Relaxed structures: Pbca PdS2(001) on Pnma Sr2Ge(001)

4 cells of PdS2(001) on 3 of Sr2Ge(001), with [110] along [100]; the film is strained by +4.0% and −1.3% in the plane and −3.2% along its normal. The learned potential PET-MAD placed the film on the substrate, for up to three pairs of terminations. DFT then relaxed up to 6 Å on each side of the interface, with the rest of the substrate held and the rest of the film rigid, and the same atoms of each slab alone.

The interface (30 Ge, 48 Pd, 96 S and 60 Sr atoms), relaxed in r2SCAN+rVV10:
234
Lattice="0 8.1103 0 -15.4207 0 0 0 0 57.6" pbc="T T F"
Sr -11.565 3.68 6.921
Sr -6.424 3.68 6.921
Sr -1.284 3.68 6.921
Sr -14.143 7.034 7.562
Sr -9.003 7.034 7.562
Sr -3.863 7.034 7.562
Ge -14.139 2.035 7.718
Ge -8.999 2.035 7.718
Ge -3.858 2.035 7.718
Sr -11.569 1.112 9.319
Sr -6.429 1.112 9.319
Sr -1.289 1.112 9.319
Ge -11.574 6.03 9.358
Ge -6.433 6.03 9.358
Ge -1.293 6.03 9.358
Sr -14.139 3.962 10.168
Sr -8.998 3.962 10.168
Sr -3.858 3.962 10.168
Sr -14.136 7.96 11.608
Sr -8.995 7.96 11.608
Sr -3.855 7.96 11.608
Ge -11.566 2.056 12.31
Ge -6.425 2.056 12.31
Ge -1.285 2.056 12.31
Sr -11.566 5.287 12.532
Sr -6.425 5.287 12.532
Sr -1.285 5.287 12.532
Sr -14.136 2.823 14.037
Sr -8.995 2.823 14.037
Sr -3.855 2.823 14.037
Ge -14.136 6.054 14.259
Ge -8.995 6.054 14.259
Ge -3.855 6.054 14.259
Sr -11.566 0.151 14.961
Sr -6.425 0.151 14.961
Sr -1.285 0.151 14.961
Sr -11.566 4.206 16.393
Sr -6.425 4.206 16.393
Sr -1.285 4.206 16.393
Ge -14.136 1.999 17.095
Ge -8.995 1.999 17.095
Ge -3.855 1.999 17.095
Sr -14.136 6.878 17.317
Sr -8.995 6.878 17.317
Sr -3.855 6.878 17.317
Sr -11.566 1.232 18.822
Sr -6.425 1.232 18.822
Sr -1.285 1.232 18.822
Ge -11.566 6.111 19.044
Ge -6.425 6.111 19.044
Ge -1.285 6.111 19.044
Sr -14.136 3.904 19.746
Sr -8.995 3.904 19.746
Sr -3.855 3.904 19.746
Sr -14.136 7.96 21.177
Sr -8.995 7.96 21.177
Sr -3.855 7.96 21.177
Ge -11.566 2.056 21.88
Ge -6.425 2.056 21.88
Ge -1.285 2.056 21.88
Sr -11.566 5.287 22.101
Sr -6.425 5.287 22.101
Sr -1.285 5.287 22.101
Sr -14.136 2.823 23.607
Sr -8.995 2.823 23.607
Sr -3.855 2.823 23.607
Ge -14.136 6.054 23.828
Ge -8.995 6.054 23.828
Ge -3.855 6.054 23.828
Sr -11.588 0.133 24.496
Sr -6.459 0.1 24.576
Sr -1.202 0.097 24.596
Sr -6.482 4.047 25.894
Sr -1.197 4.021 25.92
Sr -11.551 3.852 26.175
Ge -8.971 1.976 26.74
Ge -3.821 2.032 26.656
Sr -3.77 7.006 26.687
Ge -14.111 1.975 26.811
Sr -14.052 6.928 26.937
Sr -9.098 6.949 26.881
Ge -6.348 6.038 28.086
Ge -1.284 6.029 28.166
Sr -6.29 1.101 28.539
Ge -11.553 5.768 28.597
Sr -1.459 0.944 28.786
Sr -3.724 4.239 29.03
Sr -11.447 1.103 29.063
Sr -14.486 4.096 29.428
Sr -8.637 4.405 29.595
S -6.853 6.824 30.203
S -7.827 1.871 30.796
S -11.74 5.798 30.883
Pd -8.848 7.887 31.034
S -14.791 6.617 31.18
S -0.191 1.759 31.398
S -3.205 2.573 31.417
S -10.763 2.721 31.541
S -4.149 5.75 31.46
Pd -5.126 7.848 31.588
Pd -12.804 7.794 31.695
S -9.757 5.885 31.87
Pd -1.276 7.808 31.886
Pd -12.784 3.759 31.976
Pd -1.266 3.751 32.017
S -10.708 0.719 32.133
Pd -5.174 3.706 32.053
S -6.302 1.646 32.182
S -13.794 1.669 32.388
S -3.241 0.772 32.486
S -14.698 4.987 32.515
S -2.348 5.768 32.503
Pd -9.026 3.824 32.696
S -6.973 4.894 32.927
S -8.866 2.821 34.869
S -1.152 2.847 34.88
S -11.886 3.705 34.885
S -4.169 3.694 34.923
S -12.708 6.904 34.862
S -5.004 6.913 34.882
S -8.043 7.755 34.867
S -0.316 7.755 34.892
Pd -6.959 5.728 35.434
Pd -14.656 1.679 35.476
Pd -10.808 1.682 35.493
Pd -6.948 1.673 35.482
Pd -3.092 1.681 35.497
Pd -14.657 5.735 35.474
Pd -10.81 5.733 35.5
Pd -3.095 5.738 35.484
S -12.743 0.518 36.085
S -5.032 0.518 36.085
S -13.589 3.716 36.073
S -5.878 3.716 36.073
S -8.888 4.573 36.085
S -1.177 4.573 36.085
S -9.733 7.771 36.073
S -2.023 7.771 36.073
S -10.814 2.545 38.541
S -3.104 2.545 38.541
S -14.669 6.6 38.541
S -6.959 6.6 38.541
S -7.807 1.689 38.562
S -0.096 1.689 38.562
S -11.662 5.744 38.562
S -3.951 5.744 38.562
Pd -12.73 3.707 39.142
Pd -8.876 3.707 39.14
Pd -5.019 3.707 39.142
Pd -1.166 3.707 39.14
Pd -12.731 7.763 39.14
Pd -8.875 7.763 39.142
Pd -5.021 7.763 39.14
Pd -1.164 7.763 39.142
S -10.794 0.815 39.737
S -3.083 0.815 39.737
S -13.802 1.671 39.723
S -6.091 1.671 39.723
S -14.649 4.87 39.737
S -6.938 4.87 39.737
S -9.947 5.726 39.723
S -2.236 5.726 39.723
S -8.867 2.842 42.191
S -1.157 2.842 42.191
S -11.873 3.699 42.217
S -4.162 3.699 42.217
S -12.722 6.897 42.191
S -5.012 6.897 42.191
S -8.018 7.754 42.217
S -0.307 7.754 42.217
Pd -14.66 1.683 42.792
Pd -10.803 1.677 42.79
Pd -6.95 1.683 42.792
Pd -3.092 1.677 42.79
Pd -14.658 5.732 42.79
Pd -10.805 5.738 42.792
Pd -6.947 5.732 42.79
Pd -3.095 5.738 42.792
S -12.743 0.518 43.386
S -5.032 0.518 43.386
S -13.589 3.716 43.375
S -5.878 3.716 43.375
S -8.888 4.573 43.386
S -1.177 4.573 43.386
S -9.733 7.771 43.375
S -2.023 7.771 43.375
S -10.814 2.545 45.842
S -3.104 2.545 45.842
S -14.669 6.6 45.842
S -6.959 6.6 45.842
S -7.807 1.689 45.864
S -0.096 1.689 45.864
S -11.662 5.744 45.864
S -3.951 5.744 45.864
Pd -12.73 3.707 46.443
Pd -8.876 3.707 46.441
Pd -5.019 3.707 46.443
Pd -1.166 3.707 46.441
Pd -12.731 7.763 46.441
Pd -8.875 7.763 46.443
Pd -5.021 7.763 46.441
Pd -1.164 7.763 46.443
S -10.792 0.814 47.031
S -3.082 0.814 47.031
S -13.802 1.67 47.015
S -6.091 1.67 47.015
S -14.647 4.869 47.031
S -6.937 4.869 47.031
S -9.946 5.725 47.015
S -2.236 5.725 47.015
S -8.871 2.85 49.479
S -1.16 2.85 49.479
S -11.88 3.703 49.487
S -4.169 3.703 49.487
S -12.726 6.905 49.479
S -5.016 6.905 49.479
S -8.024 7.758 49.487
S -0.314 7.758 49.487
Pd -14.657 1.692 50.029
Pd -10.815 1.678 50.029
Pd -6.947 1.692 50.029
Pd -3.105 1.678 50.029
Pd -14.67 5.734 50.029
Pd -10.802 5.747 50.029
Pd -6.96 5.734 50.029
Pd -3.092 5.747 50.029
S -13.596 3.728 50.645
S -5.886 3.728 50.645
S -9.741 7.783 50.645
S -2.03 7.783 50.645
S -12.755 0.53 50.671
S -5.045 0.53 50.671
S -8.9 4.585 50.671
S -1.19 4.585 50.671

The strained slab of Pbca PdS2(001) alone (48 Pd and 96 S atoms), relaxed in r2SCAN+rVV10:
144
Lattice="0 8.1103 0 -15.4207 0 0 0 0 33.6" pbc="T T F"
S -7.813 1.673 7.083
S -0.103 1.673 7.083
S -10.822 2.536 7.067
S -3.111 2.536 7.067
S -11.668 5.728 7.083
S -3.958 5.728 7.083
S -14.677 6.591 7.067
S -6.966 6.591 7.067
Pd -12.721 3.697 7.713
Pd -8.886 3.676 7.716
Pd -5.011 3.697 7.713
Pd -1.175 3.676 7.716
Pd -12.741 7.731 7.716
Pd -5.031 7.731 7.716
Pd -8.866 7.752 7.713
Pd -1.155 7.752 7.713
S -13.8 1.651 8.249
S -6.09 1.651 8.249
S -9.945 5.706 8.249
S -2.234 5.706 8.249
S -10.791 0.796 8.268
S -3.081 0.796 8.268
S -14.647 4.851 8.268
S -6.936 4.851 8.268
S -8.86 2.829 10.722
S -1.15 2.829 10.722
S -11.872 3.685 10.743
S -4.162 3.685 10.743
S -12.715 6.884 10.722
S -5.005 6.884 10.722
S -8.017 7.74 10.743
S -0.307 7.74 10.743
Pd -14.656 1.668 11.32
Pd -10.802 1.667 11.32
Pd -6.946 1.668 11.32
Pd -3.092 1.667 11.32
Pd -14.657 5.722 11.32
Pd -10.801 5.724 11.32
Pd -6.947 5.722 11.32
Pd -3.091 5.724 11.32
S -12.742 0.507 11.921
S -5.032 0.507 11.921
S -13.588 3.705 11.909
S -5.878 3.705 11.909
S -8.887 4.562 11.921
S -1.177 4.562 11.921
S -9.733 7.76 11.909
S -2.023 7.76 11.909
S -7.806 1.678 14.398
S -0.096 1.678 14.398
S -10.814 2.534 14.376
S -3.103 2.534 14.376
S -11.662 5.733 14.398
S -3.951 5.733 14.398
S -14.669 6.589 14.376
S -6.958 6.589 14.376
Pd -12.729 3.696 14.977
Pd -8.876 3.696 14.975
Pd -5.019 3.696 14.977
Pd -1.165 3.696 14.975
Pd -12.731 7.752 14.975
Pd -8.874 7.752 14.977
Pd -5.021 7.752 14.975
Pd -1.164 7.752 14.977
S -10.793 0.804 15.573
S -3.083 0.804 15.573
S -13.801 1.66 15.559
S -6.091 1.66 15.559
S -14.649 4.859 15.573
S -6.938 4.859 15.573
S -9.946 5.715 15.559
S -2.236 5.715 15.559
S -8.867 2.831 18.027
S -1.156 2.831 18.027
S -12.722 6.886 18.027
S -5.011 6.886 18.027
S -11.872 3.688 18.053
S -4.162 3.688 18.053
S -8.017 7.743 18.053
S -0.307 7.743 18.053
Pd -14.66 1.672 18.628
Pd -10.802 1.666 18.625
Pd -6.949 1.672 18.628
Pd -3.092 1.666 18.625
Pd -14.657 5.721 18.625
Pd -10.805 5.727 18.628
Pd -6.947 5.721 18.625
Pd -3.094 5.727 18.628
S -12.742 0.507 19.222
S -5.032 0.507 19.222
S -13.588 3.705 19.21
S -5.878 3.705 19.21
S -8.887 4.562 19.222
S -1.177 4.562 19.222
S -9.733 7.76 19.21
S -2.023 7.76 19.21
S -7.806 1.678 21.7
S -0.096 1.678 21.7
S -10.814 2.534 21.678
S -3.103 2.534 21.678
S -11.662 5.733 21.7
S -3.951 5.733 21.7
S -14.669 6.589 21.678
S -6.958 6.589 21.678
Pd -12.729 3.696 22.279
Pd -8.876 3.696 22.277
Pd -5.019 3.696 22.279
Pd -1.165 3.696 22.277
Pd -12.731 7.752 22.277
Pd -8.874 7.752 22.279
Pd -5.021 7.752 22.277
Pd -1.164 7.752 22.279
S -10.792 0.803 22.867
S -3.081 0.803 22.867
S -13.801 1.659 22.851
S -6.091 1.659 22.851
S -14.647 4.858 22.867
S -6.936 4.858 22.867
S -9.946 5.714 22.851
S -2.236 5.714 22.851
S -8.87 2.839 25.315
S -1.16 2.839 25.315
S -11.879 3.692 25.323
S -4.169 3.692 25.323
S -12.726 6.894 25.315
S -5.015 6.894 25.315
S -8.024 7.747 25.323
S -0.314 7.747 25.323
Pd -14.657 1.681 25.865
Pd -10.815 1.667 25.864
Pd -6.946 1.681 25.865
Pd -3.104 1.667 25.864
Pd -14.67 5.723 25.864
Pd -10.802 5.736 25.865
Pd -6.96 5.723 25.864
Pd -3.091 5.736 25.865
S -12.755 0.519 26.507
S -5.045 0.519 26.507
S -13.596 3.717 26.481
S -5.885 3.717 26.481
S -8.9 4.574 26.507
S -1.189 4.574 26.507
S -9.741 7.772 26.481
S -2.03 7.772 26.481
